Relaxed surfaces of Ta3S2 (I4/mmm)

Miller indices refer to the conventional cell with roughly a = 3.3 Å, c = 15.4 Å. A slab's termination, or an adsorbate's site, needn't be the most stable one. Unless it was free, the lattice is the bulk crystal's, which may come from another functional.

A (001) slab (4 S and 6 Ta atoms), relaxed in r2SCAN+rVV10:
10
Lattice="3.309 0 0 0 3.309 0 0 0 28.106" pbc="T T F"
S 0 0 7.45
Ta 1.655 1.655 8.509
Ta 0 0 10.107
Ta 1.655 1.655 11.723
S 0 0 12.758
S 1.655 1.655 15.348
Ta 0 0 16.383
Ta 1.655 1.655 17.999
Ta 0 0 19.597
S 1.655 1.655 20.656

A (116) slab (12 S and 18 Ta atoms), relaxed in r2SCAN+rVV10:
30
Lattice="4.6797 0 0 0 10.5716 0 0 0 27.1679" pbc="T T F"
S 0 10.331 7.553
Ta 2.34 0.16 8.479
S 2.34 8.318 9.232
Ta 0 1.348 9.475
Ta 0 9.144 9.869
Ta 2.34 2.453 10.593
S 0 3.415 10.747
S 0 6.817 10.954
Ta 2.34 10.351 11.084
Ta 2.34 7.561 11.665
Ta 0 1.19 12.269
S 2.34 5.184 12.534
Ta 0 8.796 12.724
S 2.34 1.857 13.028
Ta 0 5.868 13.34
Ta 2.34 10.006 13.828
S 0 3.446 14.139
Ta 2.34 7.079 14.444
S 0 0.119 14.634
Ta 2.34 4.113 14.899
Ta 0 8.314 15.503
Ta 0 5.524 16.084
S 2.34 9.058 16.214
S 2.34 1.888 16.421
Ta 0 2.85 16.575
Ta 2.34 6.731 17.298
Ta 2.34 3.955 17.693
S 0 7.556 17.936
Ta 0 5.143 18.689
S 2.34 5.544 19.615

A (116) slab (18 S and 27 Ta atoms), relaxed in r2SCAN+rVV10:
45
Lattice="4.6797 0 0 0 10.5716 0 0 0 32.4166" pbc="T T F"
S 0 10.251 7.507
Ta 2.34 0.095 8.435
S 2.34 8.283 9.24
Ta 0 1.307 9.393
Ta 0 9.143 9.863
Ta 2.34 2.408 10.498
S 0 3.374 10.728
S 0 6.804 10.997
Ta 2.34 10.326 11.074
Ta 2.34 7.559 11.684
Ta 0 1.118 12.152
S 2.34 5.212 12.66
Ta 0 8.785 12.749
S 2.34 1.799 12.904
Ta 0 5.962 13.41
Ta 2.34 10.002 13.851
S 0 3.631 14.403
S 0 0.144 14.547
Ta 2.34 7.176 14.488
Ta 2.34 4.371 15.097
Ta 0 8.392 15.586
S 2.34 2.057 16.169
Ta 0 5.607 16.208
S 2.34 9.156 16.247
Ta 0 2.822 16.831
Ta 2.34 6.843 17.32
S 0 0.498 17.87
Ta 2.34 4.038 17.928
S 0 7.582 18.013
Ta 2.34 1.212 18.566
Ta 0 5.252 19.007
S 2.34 9.415 19.512
Ta 0 2.428 19.667
S 2.34 6.002 19.757
Ta 0 10.096 20.264
Ta 2.34 3.655 20.733
Ta 2.34 0.887 21.342
S 0 4.41 21.42
S 0 7.839 21.688
Ta 2.34 8.805 21.919
Ta 0 2.07 22.554
Ta 0 9.907 23.024
S 2.34 2.93 23.177
Ta 2.34 0.547 23.982
S 0 0.963 24.91

A (103) slab (24 S and 36 Ta atoms), relaxed in r2SCAN+rVV10:
60
Lattice="3.309 0 0 0 18.6678 0 0 0 31.7142" pbc="T T F"
S 1.655 9.337 7.742
Ta 0 0.454 7.955
Ta 1.655 17.016 8.239
Ta 0 7.439 8.339
S 1.655 5.563 8.72
S 0 15.103 8.803
S 0 2.707 9.161
Ta 0 9.518 9.721
Ta 1.655 1.062 10.034
Ta 0 17.215 10.399
Ta 0 5.082 10.613
Ta 1.655 7.413 10.6
Ta 1.655 14.806 10.762
S 0 12.95 11.412
S 1.655 9.913 11.579
S 1.655 3.567 11.79
S 0 0.653 11.988
Ta 1.655 17.513 12.607
Ta 0 8.345 12.778
Ta 0 15.124 12.975
Ta 1.655 5.949 13.145
Ta 1.655 12.753 13.394
Ta 0 3.756 13.69
S 0 10.968 14.167
S 0 17.309 14.533
S 1.655 2.004 14.587
S 1.655 8.172 14.653
Ta 1.655 15.488 15.206
Ta 0 6.472 15.567
Ta 0 13.209 15.696
Ta 1.655 4.235 16.018
Ta 1.655 10.971 16.147
Ta 0 1.956 16.509
S 0 9.272 17.061
S 0 15.44 17.128
S 1.655 0.134 17.181
S 1.655 6.475 17.547
Ta 1.655 13.688 18.025
Ta 0 4.691 18.321
Ta 0 11.494 18.569
Ta 1.655 2.319 18.739
Ta 1.655 9.099 18.936
Ta 0 18.598 19.107
S 1.655 16.791 19.726
S 0 13.877 19.924
S 0 7.53 20.135
S 1.655 4.494 20.302
Ta 0 2.638 20.952
Ta 0 10.031 21.114
Ta 1.655 12.362 21.101
Ta 1.655 0.229 21.315
Ta 0 16.381 21.68
Ta 1.655 7.925 21.993
S 1.655 14.737 22.553
S 1.655 2.341 22.912
S 0 11.881 22.994
Ta 1.655 10.005 23.375
Ta 0 0.428 23.475
Ta 1.655 16.99 23.76
S 0 8.107 23.972

A (114) slab (12 S and 18 Ta atoms), relaxed in r2SCAN+rVV10:
30
Lattice="4.6797 0 0 2.3398 9.1861 0 0 0 27.6679" pbc="T T F"
S 2.34 2.534 7.422
Ta 4.68 3.125 8.246
Ta 2.34 4.488 8.965
S 4.68 0.937 9.476
Ta 4.68 5.776 9.833
Ta 2.34 1.869 9.948
S 2.34 6.762 9.872
Ta 4.68 3.278 10.895
S 4.68 8.971 11.45
Ta 2.34 4.816 11.722
Ta 4.68 0.658 12.007
S 4.68 5.615 12.306
Ta 2.34 2.079 12.823
S 2.34 7.731 13.393
Ta 4.68 3.488 13.686
Ta 4.68 8.574 13.982
S 2.34 4.331 14.275
Ta 4.68 0.798 14.845
S 4.68 6.447 15.361
Ta 2.34 2.218 15.661
Ta 2.34 7.247 15.945
S 4.68 3.092 16.218
Ta 4.68 8.785 16.773
Ta 4.68 1.008 17.72
S 2.34 5.3 17.796
Ta 4.68 6.287 17.834
S 2.34 1.94 18.192
Ta 2.34 7.575 18.703
Ta 4.68 8.937 19.422
S 4.68 0.343 20.246

A (112) slab (12 S and 18 Ta atoms), relaxed in r2SCAN+rVV10:
30
Lattice="4.6797 0 0 0 8.2438 0 0 0 27.6227" pbc="T T F"
S 0 4.736 7.293
Ta 2.34 5.488 7.971
Ta 0 6.992 8.337
S 0 1.192 8.691
Ta 2.34 0.217 8.881
S 2.34 3.654 9.681
Ta 0 4.685 9.915
Ta 2.34 6.301 10.51
Ta 0 7.989 10.922
S 2.34 0.666 11.328
S 0 3.041 11.905
Ta 2.34 4.029 12.204
Ta 0 5.609 12.665
Ta 2.34 7.167 13.179
S 0 8.123 13.492
S 2.34 2.387 14.13
Ta 0 3.344 14.444
Ta 2.34 4.901 14.958
Ta 0 6.481 15.418
S 2.34 7.47 15.718
S 0 1.6 16.294
Ta 2.34 2.521 16.7
Ta 0 4.21 17.113
Ta 2.34 5.825 17.707
S 0 6.857 17.942
Ta 0 2.05 18.742
S 2.34 1.075 18.932
Ta 2.34 3.519 19.286
Ta 0 5.023 19.651
S 2.34 5.774 20.329

A (110) slab (12 S and 18 Ta atoms), relaxed in r2SCAN+rVV10:
30
Lattice="4.6797 0 0 -2.3398 7.9048 0 0 0 26.5992" pbc="T T F"
S 0 2.409 7.177
S 2.34 5.496 7.177
Ta 0 0 7.715
Ta 2.34 1.597 7.753
Ta 0 6.308 7.753
Ta 2.34 0 9.842
Ta 0 2.017 9.779
S 2.34 3.006 9.834
S 0 4.899 9.834
Ta 2.34 5.888 9.779
Ta 0 0 12.054
Ta 2.34 1.647 12.052
Ta 0 6.258 12.052
S 0 2.646 12.204
S 2.34 5.258 12.204
S 2.34 2.646 14.395
S 0 5.258 14.395
Ta 2.34 0 14.545
Ta 0 1.647 14.547
Ta 2.34 6.258 14.547
Ta 0 0 16.757
Ta 2.34 2.017 16.82
S 0 3.006 16.765
S 2.34 4.899 16.765
Ta 0 5.888 16.82
Ta 0 1.597 18.846
Ta 2.34 6.308 18.846
Ta 2.34 0 18.884
S 2.34 2.409 19.422
S 0 5.496 19.422

A (118) slab (14 S and 21 Ta atoms), relaxed in r2SCAN+rVV10 with the first 15 atoms held:
35
Lattice="4.6797 0 0 2.3398 12.2508 0 0 0 28.0086" pbc="T T F"
S 2.34 3.128 11.979
Ta 4.68 9.457 12.221
Ta 4.68 6.626 12.495
Ta 4.68 3.794 12.768
S 2.34 10.124 13.01
S 4.68 1.34 13.489
Ta 2.34 7.67 13.731
Ta 2.34 4.838 14.004
Ta 2.34 2.007 14.278
S 4.68 8.336 14.52
S 4.68 11.804 14.999
Ta 4.68 5.882 15.24
Ta 4.68 3.051 15.514
Ta 4.68 0.219 15.788
S 2.34 6.549 16.029
S 4.68 8.682 7.405
Ta 2.34 8.993 8.374
S 2.34 6.538 8.902
Ta 4.68 10.057 9.482
Ta 4.68 7.312 9.633
S 4.68 4.863 10.485
Ta 2.34 11.009 10.704
Ta 2.34 8.329 10.972
S 4.68 11.911 11.127
Ta 2.34 5.564 11.257
Ta 2.34 4.112 16.751
S 2.34 10.016 16.882
Ta 2.34 1.347 17.036
Ta 4.68 10.918 17.305
S 4.68 4.814 17.523
Ta 4.68 2.365 18.376
Ta 2.34 11.87 18.527
S 2.34 3.138 19.106
Ta 2.34 0.683 19.635
S 4.68 0.994 20.604
